Relaxed structures: amorphous Si60K25Na15 oxide

A learned potential made each cell by melting and quenching, and DFT then relaxed it at 0 K.

A cell of the glass, with its volume free (K10Na6O58Si25), relaxed in r2SCAN+rVV10:
99
Lattice="11.8426 0 0 0 11.8426 0 0 0 11.8426" pbc="T T T"
K 10.279 1.261 0.22
O 1.076 0.456 0.327
O 1.527 8.597 0.313
O 6.613 7.379 0.637
Na 11.437 7.394 0.619
Si 2.69 7.597 0.645
Na 0.097 10.298 0.609
O 5.951 0.045 0.702
Si 4.5 0.825 0.8
O 4.08 8.316 1.108
O 9.938 9.549 1.341
O 3.411 11.593 1.441
Si 1.807 0.218 1.726
O 9.714 3.762 1.747
Si 5.521 7.773 1.679
O 0.519 4.541 1.77
O 2.259 6.562 1.836
Na 8.659 7.518 1.85
O 4.605 1.992 1.987
O 3.064 4.096 2.409
Si 10.85 4.814 2.411
O 10.53 6.355 2.368
O 1.995 1.687 2.516
Si 1.834 5.149 2.48
O 5.226 6.414 2.555
O 1.119 10.993 2.684
K 8.098 11.245 2.674
Si 3.327 2.546 2.823
O 5.926 8.914 2.807
O 9.661 1.432 3.26
Si 9.571 2.998 3.25
K 3.191 9.65 3.419
K 10.989 8.759 3.61
O 10.814 3.939 3.844
O 8.403 8.662 3.862
O 8.256 3.652 4
O 1.492 5.461 4.046
Si 5.311 6.207 4.142
Si 6.876 8.714 4.153
O 3.612 2.434 4.43
O 5.857 4.718 4.384
K 11.825 0.511 4.554
O 6.234 2.112 4.591
O 3.834 6.495 4.707
Si 6.918 3.574 4.824
O 6.278 7.325 4.857
O 6.503 10.058 5.048
Si 2.279 6.365 5.108
O 4.637 0.136 5.241
O 1.678 7.885 5.165
Si 4.806 1.753 5.275
O 11.79 9.859 5.961
Si 5.358 10.716 5.96
O 4.211 9.567 6.146
Si 0.855 8.666 6.397
O 7.075 3.753 6.453
O 2.307 5.658 6.576
O 4.841 2.339 6.797
O 0.03 7.39 7.036
O 4.887 4.971 7.083
Si 5.729 3.6 7.426
K 7.323 6.705 7.373
O 5.904 11.21 7.408
Si 3.615 8.888 7.507
O 2.021 9.082 7.502
Si 3.594 5.787 7.558
O 4.062 7.34 7.605
K 9.796 9.942 8.148
Si 11.685 6.726 8.478
O 11.509 5.107 8.63
O 6.986 9.058 8.565
Si 5.905 10.188 8.717
O 4.315 9.649 8.757
O 6.079 3.452 8.94
O 3.155 5.279 9.025
O 10.298 7.386 9.022
K 8.623 3.104 9.418
O 1.169 7.056 9.401
Na 5.416 1.494 9.606
O 8.093 6.029 9.849
Si 2.161 5.964 10.106
O 5.951 11.095 10.058
Si 11.508 4.534 10.211
Si 9.444 6.712 10.284
O 11.135 3.034 10.376
Na 7 8.128 10.56
O 10.354 10.363 10.644
O 1.23 4.797 10.746
K 2.681 10.666 10.691
O 7.764 1.035 10.821
O 10.57 5.691 10.973
O 3.12 6.642 11.205
O 3.968 1.431 11.274
Na 1.688 2.406 11.255
K 6.072 4.896 11.347
O 9.223 7.974 11.297
Si 6.984 11.591 11.276
Si 9.411 9.628 11.676
O 7.845 10.247 11.675

A cell of the glass, with its volume free (K11Na7O59Si25), relaxed in r2SCAN+rVV10:
102
Lattice="11.8431 0 0 0 11.8431 0 0 0 11.8431" pbc="T T T"
K 1.893 10.232 0.021
Si 9.343 3.31 0.262
O 10.607 7.212 0.472
K 0.246 1.403 0.746
O 9.223 4.905 0.662
Na 4.911 10.799 0.792
Na 6.865 7.967 1.046
O 5.64 6.097 1.064
O 9.819 2.298 1.351
Si 9.978 6.09 1.445
O 2.574 4.053 1.566
O 3.761 8.978 1.578
O 2.502 6.661 1.798
O 2.044 0.124 2.067
K 4.028 1.959 2.264
O 8.83 6.855 2.31
Si 2.626 8.194 2.333
K 10.186 9.514 2.346
O 11.155 5.527 2.393
O 6.445 4.012 2.531
Si 5.681 5.496 2.517
O 1.107 8.907 2.474
Si 2.71 5.292 2.614
O 5.666 11.762 2.691
O 4.213 5.221 3.227
Na 9.566 1.185 3.294
O 11.796 3.165 3.455
Si 1.73 0.138 3.599
Si 11.831 4.772 3.635
O 6.516 6.456 3.559
O 7.39 1.79 3.718
Si 7.979 7.183 3.692
Si 7.18 3.414 3.842
O 1.56 5.182 3.764
O 7.877 8.742 3.799
K 5.258 9.292 3.935
Si 6.302 0.536 3.971
O 0.203 0.695 3.994
O 2.76 8.163 4.018
O 8.6 4.097 4.163
Si 1.333 9.041 4.151
O 2.686 1.197 4.414
O 1.828 10.581 4.44
Si 11.709 2.13 4.728
O 9.637 10.92 4.695
O 5.23 1.259 4.983
O 10.971 5.103 4.985
O 8.786 6.54 4.972
O 6.957 11.265 4.968
O 6.143 3.699 5.084
O 0.139 8.644 5.073
Si 9.34 5.03 5.316
O 10.336 2.099 5.485
Na 9.871 8.466 5.522
Si 8.39 10.937 5.633
O 1.041 2.57 5.817
Si 5.21 2.617 5.843
Si 2.487 1.775 5.934
O 3.648 2.982 6.087
K 11.78 11.052 6.379
Na 8.523 2.369 6.791
O 9.137 4.574 6.809
O 8.282 9.655 6.762
O 8.489 0.137 7.009
Na 11.31 3.809 7.032
O 2.487 0.718 7.098
O 5.948 2.339 7.252
Si 8.532 10.696 8.042
K 4.744 11.551 8.126
K 2.907 4.595 8.357
O 10.001 10.514 8.68
Si 5.787 2.844 8.802
O 0.433 3.681 8.974
O 6.022 4.363 9.096
K 8.501 5.398 9.185
O 7.411 10.665 9.204
K 1.078 1.072 9.273
O 4.299 2.283 9.297
O 6.861 1.802 9.496
O 10.78 8.457 10.045
O 11.215 5.852 10.185
Si 10.487 10.057 10.223
Si 11.621 4.259 10.294
O 3.807 0.013 10.673
O 10.254 3.407 10.708
O 11.617 11.032 10.721
Si 4.016 1.569 10.772
O 3.345 4.834 10.909
Si 11.565 7.305 10.936
Si 7.559 10.543 10.881
Si 6.928 1.705 11.124
O 1.225 7.669 11.154
O 9.116 10.127 11.152
Na 5.592 4.542 11.346
K 3.785 7.334 11.281
O 7.418 0.229 11.497
O 2.739 2.32 11.481
O 6.488 9.573 11.487
O 7.797 2.961 11.62
O 0.776 4.052 11.587
O 5.384 1.996 11.654
Si 2.394 3.938 11.769

A cell of the glass, with its volume free (K10Na6O58Si25), relaxed in r2SCAN+rVV10:
99
Lattice="11.7588 0 0 0 11.7588 0 0 0 11.7588" pbc="T T T"
O 3.092 5.723 0.282
O 10.705 7.339 0.262
O 8.168 2.329 0.436
Si 10.511 5.769 0.469
Si 10.573 8.948 0.647
Si 7.989 10.476 0.811
O 8.962 9.169 0.949
O 5.435 2.143 0.992
O 0.061 5.067 1.099
Na 4.008 3.911 1.218
O 8.991 11.709 1.244
Si 6.848 2.674 1.41
O 9.207 5.382 1.372
Si 7.577 5.705 1.357
K 4.69 7.537 1.417
O 6.624 10.357 1.561
Si 8.951 1.493 1.712
O 6.889 4.268 1.785
O 11.327 9.048 2.108
O 10.284 2.072 2.27
O 7.121 6.86 2.287
Si 0.835 5.34 2.486
O 7.601 1.884 2.691
O 2.072 4.319 2.674
O 1.093 6.923 2.724
K 5.072 0.006 2.91
Na 9.387 3.858 3.181
O 4.22 5.792 3.306
Si 0.202 8.203 3.347
K 7.948 8.939 3.526
K 0.749 1.96 3.648
O 11.434 4.9 3.611
Si 3.331 4.586 3.818
O 4.031 3.182 4.096
O 10.638 7.399 4.055
O 1.05 9.014 4.378
Na 6.293 2.559 4.529
Si 10.754 5.923 4.698
K 6.324 6.048 4.666
O 5.398 9.652 4.692
K 3.362 7.915 4.818
O 2.379 5.199 5.043
O 9.297 5.282 5.054
O 6.234 0.438 5.288
Si 6.062 10.67 5.714
O 1.601 0.891 5.914
O 7.238 3.949 6.02
O 11.704 5.853 5.997
O 7.645 10.048 6.093
K 4.056 1.494 6.226
Si 1.288 4.951 6.189
O 0.951 3.391 6.314
Si 8.68 4.446 6.383
K 0.98 10.295 6.599
O 9.683 3.216 6.752
O 6.788 7.708 6.924
Si 1.147 1.902 7.029
O 4.57 6.282 7.043
Si 7.854 8.929 7.217
O 5.255 10.732 7.186
O 9.308 8.163 7.313
O 1.964 5.624 7.496
O 8.815 5.523 7.625
K 7.015 1.531 7.747
O 11.448 1.499 7.668
O 3.938 3.876 7.879
Si 3.504 5.42 7.943
Si 5.582 7.221 7.903
Si 10.366 2.625 8.131
O 2.161 2.071 8.299
Si 9.463 6.845 8.29
O 4.774 8.476 8.439
Si 4.421 10.094 8.441
O 2.877 10.292 8.54
O 11.282 3.88 8.711
O 11.003 6.566 8.721
O 7.586 9.605 8.66
Si 3.474 2.735 9.017
O 6.234 6.364 9.121
O 4.678 1.749 9.214
O 9.31 2.043 9.159
O 3.514 6.005 9.447
Si 11.437 5.217 9.567
O 8.652 7.144 9.667
O 5.357 10.529 9.795
K 1.348 8.565 10.009
Si 6.795 9.818 10.053
O 1.103 5.502 10.221
O 2.976 3.597 10.342
Si 7.184 6.93 10.305
Na 10.002 0.014 10.484
Na 8.543 3.67 10.467
Si 2.678 5.204 10.632
O 10.319 5.059 10.77
O 6.616 8.371 10.801
O 7.74 10.792 10.94
Na 5.251 0.721 11.033
O 11.126 9.871 11.256
O 7.222 5.844 11.494

A cell of the glass, with its volume free (K10Na6O58Si25), relaxed in r2SCAN+rVV10:
99
Lattice="11.3711 0 0 0 11.3711 0 0 0 11.3711" pbc="T T T"
K 2.719 7.978 0.022
O 5.658 0.948 0.211
O 9.805 4.931 0.272
O 3.782 10.408 0.388
O 0.473 6.559 0.547
O 10.152 0.798 0.753
O 6.172 3.451 0.801
Si 2.37 11.159 0.926
K 10.334 9.036 1.162
O 1.346 10.024 1.247
O 4.912 5.397 1.827
Si 9.766 4.574 1.874
K 6.585 8.096 1.883
O 9.574 3.009 2.127
O 2.952 0.607 2.218
Si 10.047 1.467 2.238
Si 5.436 3.9 2.179
Si 0.79 6.313 2.191
O 2.296 5.686 2.337
O 3.976 7.799 2.347
O 4.128 3.018 2.464
O 8.475 5.378 2.455
O 11.138 5.076 2.55
O 6.303 10.915 2.59
Si 3.774 6.286 2.683
O 0.087 1.24 2.915
O 0.561 7.63 3
O 8.796 0.791 3.074
Si 3.438 1.753 3.21
Na 2.289 9.27 3.243
O 8.528 9.498 3.249
Si 7.809 10.882 3.345
O 6.53 3.888 3.403
Si 7.64 5.034 3.801
Si 5.529 11.186 4.032
O 4.692 1.189 4.113
O 2.237 2.21 4.187
O 6.768 6.364 4.19
O 4.131 5.81 4.254
Si 0.753 1.346 4.454
K 10.761 9.462 4.515
O 4.544 10.035 4.527
O 7.004 11.243 4.821
O 1.185 11.251 4.909
O 8.642 4.645 5.018
Si 5.406 6.352 5.103
Na 0.855 6.997 5.22
O 11.171 2.231 5.349
O 2.622 8.329 5.276
Na 8.967 1.699 5.428
O 9.865 7.081 5.393
O 5.247 7.833 5.686
Si 3.996 8.967 5.694
K 7.909 8.776 6.024
Si 9.343 5.771 6.073
K 3.294 3.767 6.225
O 5.6 5.319 6.344
K 3.162 0.624 6.395
O 9.429 11.228 6.848
O 10.492 5.055 7.02
O 8.07 6.099 7.098
O 4.048 9.641 7.133
O 5.103 2.034 7.251
K 1.073 9.831 7.322
O 7.261 3.649 7.547
Si 6.756 5.213 7.547
O 0.968 7.044 7.511
K 11.035 2.311 7.862
Na 5.522 11 7.922
Si 0.257 5.742 8.013
Si 6.375 2.379 8.093
K 3.756 7.091 8.129
Si 8.659 0.013 8.199
O 7.387 1.069 8.168
O 1.336 4.5 8.293
O 1.667 0.84 8.454
O 7.974 9.961 8.727
O 6.212 5.77 8.91
O 9.599 0.565 9.467
O 10.818 5.972 9.478
O 4.058 0.46 9.575
Si 2.579 1.253 9.658
O 6.049 2.782 9.675
O 2.91 2.873 9.701
Na 8.338 6.344 9.718
Si 2.129 4.291 9.759
O 3.038 5.537 10.088
O 5.872 10.037 10.212
Si 7.466 9.584 10.263
Na 5.085 4.889 10.566
O 0.843 4.148 10.802
O 7.751 8.142 10.788
Si 4.848 11.142 10.817
Si 9.027 0.669 10.984
Si 11.209 5.402 10.951
O 2.012 0.881 11.148
O 8.067 1.961 11.134
Si 6.484 2.252 11.13
O 8.207 10.67 11.268

A cell of the glass, with its volume free (K10Na6O56Si24), relaxed in r2SCAN+rVV10:
96
Lattice="11.4302 0 0 0 11.4302 0 0 0 11.4302" pbc="T T T"
O 2.269 4.66 0.051
K 4.774 6.187 0.08
O 11.221 5.432 0.516
O 7.174 2.735 0.62
O 5.922 8.699 0.572
O 0.442 11.012 0.556
K 8.999 0.668 0.758
O 1.537 8.586 0.78
O 4.278 1.012 1.372
O 2.162 2.532 1.625
Si 2.561 4.122 1.613
K 8.792 8.455 1.77
Na 5.596 2.8 2.13
O 4.016 4.48 2.081
Si 0.005 5.594 2.142
Si 0.603 11.095 2.185
Si 3.072 1.336 2.328
O 0.097 7.171 2.433
Si 1.287 8.309 2.402
O 2.129 0.016 2.495
O 1.39 4.847 2.525
K 4.654 9.93 2.623
O 10.963 0.758 2.698
O 0.341 9.626 2.829
O 7.889 10.651 2.794
O 10.233 5.071 3.11
O 2.603 7.988 3.177
O 6.258 1.375 3.639
Si 7.481 0.399 3.788
O 3.348 1.734 3.877
O 8.793 1.399 4.084
Si 10.388 1.109 4.208
O 8.836 7.124 4.19
K 2.972 5.761 4.52
Si 9.809 5.924 4.461
Na 8.665 9.271 4.772
O 10.391 11.009 4.941
O 11.137 2.134 5.095
K 6.797 3.436 5.11
O 11.28 6.359 5.199
O 7.256 11.013 5.294
Si 3.758 1.608 5.438
O 1.605 10.119 5.448
O 4.665 0.223 5.685
O 9.195 4.894 5.657
Si 11.426 10.183 5.832
O 4.256 2.997 5.973
O 10.644 8.782 6.055
O 2.435 1.109 6.365
Si 6.099 11.382 6.359
Si 11.186 7.316 6.507
K 1.019 3.418 6.675
Si 1.984 11.055 6.774
K 9.279 1.198 7.054
O 6.596 1.246 7.21
Si 9.232 5.22 7.254
O 0.372 10.988 7.253
O 1.052 7.653 7.378
O 6.044 10.151 7.445
O 10.184 6.524 7.52
O 2.446 5.469 7.605
Na 5.128 7.785 7.73
O 6.388 3.705 7.801
O 7.819 5.789 7.821
Na 4.012 4.019 7.942
O 2.953 10.382 7.883
O 9.781 3.937 8.09
O 8.62 10.165 8.334
Si 1.968 6.732 8.391
Si 6.153 2.211 8.458
Si 6.597 5.079 8.673
Si 7.119 10 8.714
O 5.266 5.886 8.778
O 3.079 7.887 8.82
O 10.807 1.643 9.115
O 4.746 2.045 9.149
Si 2.919 9.456 9.231
Na 10.577 10.798 9.178
O 6.537 8.542 9.347
Si 10.433 3.131 9.43
O 7.423 2.117 9.51
O 0.369 3.961 9.801
O 1.157 6.438 9.807
K 9.052 7.443 9.76
O 1.521 9.85 9.936
O 6.579 10.762 10.127
O 7.21 4.699 10.153
O 4.193 9.739 10.177
K 2.231 1.517 10.396
Si 5.749 9.368 10.607
Si 7.768 3.237 10.695
O 9.402 3.347 10.673
Si 0.891 5.153 10.762
O 10.558 9.064 10.88
Na 5.648 1.166 11.131
Si 0.587 9.508 11.262

A cell of the glass, with its volume free (K10Na6O56Si24), relaxed in r2SCAN+rVV10:
96
Lattice="11.3966 0 0 0 11.3966 0 0 0 11.3966" pbc="T T T"
K 11.299 10.739 0.044
O 3.333 3.511 0.077
K 5.12 10.092 0.207
Si 4.214 2.232 0.293
O 5.79 2.61 0.608
O 7.354 0.476 0.654
O 8.496 2.825 0.667
K 2.42 8.073 0.946
Si 7.181 2.02 1.157
O 1.053 1.33 1.357
O 9.24 9.292 1.685
O 3.764 1.55 1.772
K 11.015 3.673 1.824
Si 2.303 0.944 2.235
Na 4.021 3.945 2.207
O 3.144 6.015 2.276
O 2.544 10.716 2.421
O 9.483 6.782 2.737
O 7.193 2.067 2.788
O 4.565 8.961 2.836
Si 9.713 8.422 2.892
K 7.009 10.41 2.912
O 8.498 4.38 2.983
Na 5.265 6.638 3.03
O 11.313 8.635 3.239
O 5.825 4.355 3.309
Si 7.151 3.559 3.518
Si 3.453 9.879 3.557
Si 2.59 5.726 3.71
O 1.994 1.495 3.787
Si 8.904 5.719 3.795
O 2.344 4.097 3.902
O 1.216 6.485 4.144
O 8.883 8.758 4.267
O 2.283 8.902 4.293
K 11.146 11.361 4.327
Si 0.915 8.065 4.401
O 7.551 6.242 4.564
Si 1.725 2.811 4.656
O 4.006 10.775 4.743
O 0.108 3.109 4.763
O 3.772 6.054 4.8
O 10.02 5.32 4.906
O 7.543 3.179 5.058
Na 5.147 8.85 5.472
O 7.039 10.131 5.541
K 5.581 1.164 5.589
Si 8.262 9.15 5.723
Si 10.791 4.193 5.776
O 0.186 8.246 5.824
O 2.237 2.526 6.151
Si 7.203 6.341 6.172
Si 4.162 5.597 6.301
Si 8.079 3.504 6.546
O 5.616 6.29 6.459
O 9.709 3.302 6.613
O 4.271 3.983 6.599
O 7.779 7.792 6.574
O 9.484 9.772 6.575
Na 2.669 10.231 6.559
O 0.501 4.899 6.703
O 0.465 10.688 6.849
O 7.854 5.074 6.93
Si 11.03 9.342 6.94
O 2.909 6.084 7.22
O 7.26 2.44 7.415
Si 3.202 3.005 7.393
O 4.363 8.645 7.443
Si 1.593 5.329 7.834
O 3.736 1.625 8.025
K 6.402 10.156 8.105
Na 11.245 0.933 8.293
O 10.898 8.479 8.322
O 2.251 3.913 8.39
O 2.017 8.654 8.621
Si 3.638 8.877 8.834
O 0.939 6.266 8.944
Si 6.813 2.673 9.011
O 3.746 10.57 8.957
O 5.509 3.499 9.179
Si 3.198 0.654 9.298
Si 0.736 7.902 9.264
O 1.652 0.843 9.521
O 6.838 1.1 9.559
O 8.209 3.364 9.566
K 4.313 5.502 10.14
O 4.14 8.21 10.192
O 7.903 10.096 10.155
O 9.331 1.063 10.317
Si 7.898 0.225 10.471
O 4.104 1.02 10.625
Si 9.294 2.734 10.602
Na 1.376 2.717 10.734
O 10.71 3.372 10.651
K 9.158 7.948 10.745
O 0.402 8.149 10.779
